Relaxed structures from a DFT study of the aqueous oxidation of the Ge-Ge bond of GeH3-GeH3 (a cluster model of germanium) by HO2⁻; 3 further explicit waters, one-step oxidation

They can include metastable forms and fragments. Learned potentials proposed many of the starting structures.

The reactants' complex (2 Ge, 13 H and 5 O atoms, charge -1, singlet), relaxed in B3LYP-D4 in a continuum of water:
20
pbc="F F F"
Ge 1.764 0.165 -1.674
Ge 2.321 -1.209 0.254
O -1.449 0.348 0.333
O -1.864 1.342 -0.657
O -1.488 -1.945 -0.944
O -3.496 0.225 1.982
O 0.368 1.6 1.77
H 1.118 1.501 -1.251
H 3.039 0.493 -2.479
H 0.784 -0.568 -2.612
H 1.065 -1.637 1.033
H 3.063 -2.481 -0.209
H 3.252 -0.436 1.211
H -1.034 1.535 -1.127
H -0.695 -1.945 -1.5
H -1.454 -1.059 -0.459
H -2.71 0.291 1.353
H -3.394 0.976 2.584
H -0.319 1.111 1.216
H 1.128 1.693 1.178

The products' complex (2 Ge, 13 H and 5 O atoms, charge -1, singlet), relaxed in B3LYP-D4 in a continuum of water:
20
pbc="F F F"
Ge 0.931 -2.367 0.576
Ge 1.293 1.57 -1.819
O -0.133 0.481 -1.591
O 0.05 -0.828 0.615
O -2.417 -0.586 1.36
O -2.519 1.471 -0.573
O 1.067 1.134 2.021
H 1.449 -2.64 -0.859
H -0.005 -3.526 1.003
H 2.139 -2.312 1.545
H 1.226 2.712 -0.784
H 2.579 0.741 -1.633
H 1.164 2.11 -3.252
H -1.45 -0.756 1.083
H -2.907 -1.365 1.06
H -0.035 -0.073 -0.732
H -2.605 0.793 0.134
H -1.677 1.213 -1.018
H 0.693 0.369 1.475
H 1.157 1.861 1.388
